Relaxed structures: R-3m MgAl2Se4(0001) on R-3m RbLaO2(10-11)

8 cells of MgAl2Se4(0001) on 4 of RbLaO2(10-11), with [1-210] along [1-210]; the film is strained by −2.0% and −3.9% in the plane and +1.9% along its normal. The learned potential PET-MAD placed the film on the substrate, for up to three pairs of terminations. DFT then relaxed up to 6 Å on each side of the interface, with the rest of the substrate held and the rest of the film rigid, and the same atoms of each slab alone.

The interface (32 Al, 24 La, 16 Mg, 48 O, 24 Rb and 64 Se atoms), relaxed in r2SCAN+rVV10:
208
Lattice="-7.4447 0 0 3.7224 -13.157 0 0 0 60.48" pbc="T T F"
Rb -1.913 -9.367 7.931
Rb -3.774 -2.789 7.931
O -3.644 -7.463 8.91
O -5.505 -0.885 8.91
O -0.089 -7.529 8.956
O -1.95 -0.95 8.956
La -3.736 -12.984 9.615
La -5.598 -6.406 9.615
La 0.012 -12.772 9.661
La -1.849 -6.193 9.661
O -1.901 -11.37 10.431
O -3.762 -4.791 10.431
O 1.909 -11.459 10.505
O 0.048 -4.881 10.505
Rb -3.764 -9.299 11.073
Rb 0.031 -9.278 11.123
Rb -5.625 -2.721 11.073
Rb -1.83 -2.699 11.123
O -1.873 -6.971 11.89
O 1.88 -7.039 11.866
O 0.019 -0.46 11.866
O -3.734 -0.392 11.89
La -1.87 -12.204 12.729
La 1.867 -12.231 12.749
La 0.006 -5.652 12.749
La -3.731 -5.626 12.729
O -3.722 -10.886 13.611
O 0 -10.886 13.611
O -5.583 -4.308 13.611
O -1.861 -4.308 13.611
Rb -1.861 -8.685 14.336
Rb 1.861 -8.685 14.336
Rb -3.722 -2.106 14.336
Rb 0 -2.106 14.336
O -1.861 -13.062 15.06
O 1.861 -13.062 15.06
O -3.722 -6.483 15.06
O 0 -6.483 15.06
La -3.722 -11.711 15.926
La 0 -11.711 15.926
La -5.583 -5.132 15.926
La -1.861 -5.132 15.926
O -1.861 -10.36 16.791
O 1.861 -10.36 16.791
O -3.722 -3.781 16.791
O 0 -3.781 16.791
Rb -3.722 -8.158 17.516
Rb 0 -8.158 17.516
Rb -5.583 -1.58 17.516
Rb -1.861 -1.58 17.516
O -3.722 -12.535 18.241
O 0 -12.535 18.241
O -5.583 -5.957 18.241
O -1.861 -5.957 18.241
La -1.861 -11.184 19.106
La 1.861 -11.184 19.106
La -3.722 -4.606 19.106
La 0 -4.606 19.106
O -3.722 -9.833 19.972
O 0 -9.833 19.972
O -5.583 -3.255 19.972
O -1.861 -3.255 19.972
Rb -1.861 -7.632 20.696
Rb 1.861 -7.632 20.696
Rb -3.722 -1.053 20.696
Rb 0 -1.053 20.696
O -1.856 -12.014 21.426
O 1.858 -12.016 21.415
O -3.72 -5.434 21.419
O -0.004 -5.435 21.406
La -3.727 -10.672 22.288
La 0.008 -10.699 22.303
La -5.592 -4.09 22.277
La -1.855 -4.114 22.291
O -1.847 -9.356 23.188
O 1.849 -9.293 23.189
O -3.714 -2.778 23.186
O -0.012 -2.71 23.185
Rb -3.77 -7.089 23.878
Rb 0.058 -7.062 23.893
Rb -5.625 -0.504 23.897
Rb -1.801 -0.474 23.934
O -3.773 -11.438 24.544
O -5.643 -4.879 24.526
O 0.048 -11.531 24.634
O -1.815 -4.962 24.597
La -1.872 -10.153 25.403
La 1.874 -9.934 25.436
La -3.74 -3.611 25.383
La 0.01 -3.38 25.42
O -0.081 -8.852 26.12
O -3.625 -8.809 26.099
O -5.491 -2.271 26.095
O -1.952 -2.328 26.134
Rb -1.789 -6.824 26.805
Rb -3.676 -0.353 26.86
Se -3.672 -11.572 29.688
Se 1.913 -8.275 29.66
Se -3.668 -4.999 29.693
Se 0.049 -5 29.697
Se -5.529 -1.689 29.699
Se -1.81 -1.697 29.698
Se 0.054 -11.57 29.757
Se -1.812 -8.306 29.776
Al -1.829 -10.485 30.839
Al 1.932 -10.429 30.808
Al -3.694 -7.184 30.823
Al 0.074 -7.189 30.825
Al -5.53 -3.868 30.792
Al -1.81 -3.874 30.803
Al 0.047 -0.594 30.816
Al -3.665 -0.619 30.851
Se -1.81 -10.407 33.113
Se 1.916 -10.399 33.088
Se -3.674 -7.109 33.102
Se 0.056 -7.109 33.103
Se -5.531 -3.824 33.076
Se -1.809 -3.825 33.085
Se -3.67 -0.534 33.124
Se 0.052 -0.532 33.097
Mg -3.67 -11.515 34.573
Mg 0.052 -11.515 34.573
Mg -1.809 -8.225 34.573
Mg 1.913 -8.225 34.573
Mg -3.67 -4.936 34.573
Mg 0.052 -4.936 34.573
Mg -5.531 -1.647 34.573
Mg -1.809 -1.647 34.573
Se -1.81 -12.632 36.044
Se 1.913 -12.632 36.044
Se -3.671 -9.343 36.044
Se 0.051 -9.343 36.044
Se -5.532 -6.053 36.044
Se -1.81 -6.053 36.044
Se -3.671 -2.764 36.044
Se 0.051 -2.764 36.044
Al -1.807 -12.602 38.325
Al 1.915 -12.602 38.325
Al -3.668 -9.312 38.325
Al 0.054 -9.312 38.325
Al -5.529 -6.023 38.325
Al -1.807 -6.023 38.325
Al -3.668 -2.734 38.325
Al 0.054 -2.734 38.325
Se -3.669 -11.492 39.429
Se 0.053 -11.492 39.429
Se -1.808 -8.203 39.429
Se 1.914 -8.203 39.429
Se -3.669 -4.913 39.429
Se 0.053 -4.913 39.429
Se -5.53 -1.624 39.429
Se -1.808 -1.624 39.429
Se -1.807 -12.63 42.82
Se 1.915 -12.63 42.82
Se -3.668 -9.341 42.82
Se 0.054 -9.341 42.82
Se -5.529 -6.052 42.82
Se -1.807 -6.052 42.82
Se -3.668 -2.763 42.82
Se 0.054 -2.763 42.82
Al -3.669 -11.521 43.925
Al 0.053 -11.521 43.925
Al -1.808 -8.232 43.925
Al 1.914 -8.232 43.925
Al -3.669 -4.943 43.925
Al 0.053 -4.943 43.925
Al -5.53 -1.654 43.925
Al -1.808 -1.654 43.925
Se -3.67 -11.495 46.205
Se 0.052 -11.495 46.205
Se -1.809 -8.205 46.205
Se 1.913 -8.205 46.205
Se -3.67 -4.916 46.205
Se 0.052 -4.916 46.205
Se -5.531 -1.627 46.205
Se -1.809 -1.627 46.205
Mg -1.809 -12.611 47.675
Mg 1.913 -12.611 47.675
Mg -3.67 -9.322 47.675
Mg 0.052 -9.322 47.675
Mg -5.531 -6.033 47.675
Mg -1.809 -6.033 47.675
Mg -3.67 -2.743 47.675
Mg 0.052 -2.743 47.675
Se -1.809 -10.439 49.143
Se 1.913 -10.439 49.143
Se -3.671 -7.149 49.143
Se 0.052 -7.149 49.143
Se -5.532 -3.86 49.143
Se -1.809 -3.86 49.143
Se -3.671 -0.571 49.143
Se 0.052 -0.571 49.143
Al -1.807 -10.392 51.423
Al 1.915 -10.392 51.423
Al -3.668 -7.103 51.423
Al 0.054 -7.103 51.423
Al -5.529 -3.813 51.423
Al -1.807 -3.813 51.423
Al -3.668 -0.524 51.423
Al 0.054 -0.524 51.423
Se -1.807 -12.572 52.531
Se 1.915 -12.572 52.531
Se -3.668 -9.282 52.531
Se 0.054 -9.282 52.531
Se -5.529 -5.993 52.531
Se -1.807 -5.993 52.531
Se -3.668 -2.704 52.531
Se 0.054 -2.704 52.531

The strained slab of R-3m MgAl2Se4(0001) alone (32 Al, 16 Mg and 64 Se atoms), relaxed in r2SCAN+rVV10:
112
Lattice="-7.4447 0 0 3.7224 -13.157 0 0 0 35.84" pbc="T T F"
Se -3.674 -11.557 6.515
Se 0.049 -11.557 6.515
Se -1.812 -8.268 6.516
Se 1.909 -8.267 6.515
Se -3.674 -4.978 6.515
Se 0.049 -4.978 6.515
Se -5.534 -1.688 6.515
Se -1.813 -1.689 6.515
Al -1.813 -10.448 7.624
Al 1.909 -10.447 7.624
Al -3.674 -7.158 7.624
Al 0.048 -7.158 7.625
Al -5.536 -3.868 7.624
Al -1.814 -3.869 7.624
Al -3.674 -0.579 7.625
Al 0.048 -0.58 7.623
Se -1.819 -10.379 9.901
Se 1.903 -10.379 9.901
Se -3.681 -7.09 9.901
Se 0.041 -7.089 9.901
Se -5.542 -3.801 9.901
Se -1.819 -3.8 9.901
Se -3.682 -0.512 9.901
Se 0.041 -0.511 9.901
Mg -3.681 -11.491 11.368
Mg 0.041 -11.491 11.368
Mg -1.82 -8.202 11.368
Mg 1.902 -8.202 11.368
Mg -3.681 -4.913 11.368
Mg 0.041 -4.913 11.368
Mg -5.543 -1.624 11.368
Mg -1.82 -1.624 11.368
Se -1.821 -12.609 12.838
Se 1.901 -12.609 12.838
Se -3.682 -9.319 12.838
Se 0.04 -9.319 12.838
Se -5.544 -6.03 12.838
Se -1.821 -6.03 12.838
Se -3.682 -2.741 12.838
Se 0.04 -2.741 12.838
Al -1.818 -12.578 15.12
Al 1.904 -12.578 15.12
Al -3.68 -9.289 15.12
Al 0.043 -9.289 15.12
Al -5.541 -6 15.12
Al -1.818 -6 15.12
Al -3.68 -2.711 15.12
Al 0.043 -2.711 15.12
Se -3.681 -11.469 16.224
Se 0.042 -11.469 16.224
Se -1.82 -8.179 16.224
Se 1.903 -8.179 16.224
Se -3.681 -4.89 16.224
Se 0.042 -4.89 16.224
Se -5.542 -1.601 16.224
Se -1.819 -1.601 16.224
Se -1.818 -12.607 19.615
Se 1.904 -12.607 19.615
Se -3.68 -9.318 19.615
Se 0.043 -9.318 19.615
Se -5.541 -6.028 19.615
Se -1.818 -6.028 19.615
Se -3.68 -2.739 19.615
Se 0.043 -2.739 19.615
Al -3.681 -11.498 20.719
Al 0.042 -11.498 20.719
Al -1.82 -8.209 20.719
Al 1.903 -8.209 20.719
Al -3.681 -4.92 20.719
Al 0.042 -4.92 20.719
Al -5.542 -1.63 20.719
Al -1.82 -1.63 20.719
Se -3.682 -11.471 22.999
Se 0.041 -11.471 22.999
Se -1.82 -8.182 22.999
Se 1.902 -8.182 22.999
Se -3.682 -4.893 22.999
Se 0.041 -4.893 22.999
Se -5.543 -1.604 22.999
Se -1.82 -1.604 22.999
Mg -1.82 -12.588 24.47
Mg 1.902 -12.588 24.47
Mg -3.681 -9.299 24.47
Mg 0.041 -9.299 24.47
Mg -5.543 -6.009 24.47
Mg -1.82 -6.009 24.47
Mg -3.681 -2.72 24.47
Mg 0.041 -2.72 24.47
Se -1.821 -10.415 25.938
Se 1.902 -10.415 25.938
Se -3.682 -7.126 25.938
Se 0.041 -7.126 25.938
Se -5.543 -3.837 25.938
Se -1.821 -3.837 25.938
Se -3.682 -0.547 25.938
Se 0.041 -0.547 25.938
Al -1.818 -10.369 28.217
Al 1.904 -10.369 28.217
Al -3.679 -7.079 28.217
Al 0.043 -7.079 28.217
Al -5.541 -3.79 28.217
Al -1.818 -3.79 28.217
Al -3.679 -0.501 28.217
Al 0.043 -0.501 28.217
Se -1.819 -12.548 29.325
Se 1.904 -12.548 29.325
Se -3.68 -9.259 29.325
Se 0.043 -9.259 29.325
Se -5.541 -5.97 29.325
Se -1.819 -5.97 29.325
Se -3.68 -2.68 29.325
Se 0.043 -2.68 29.325
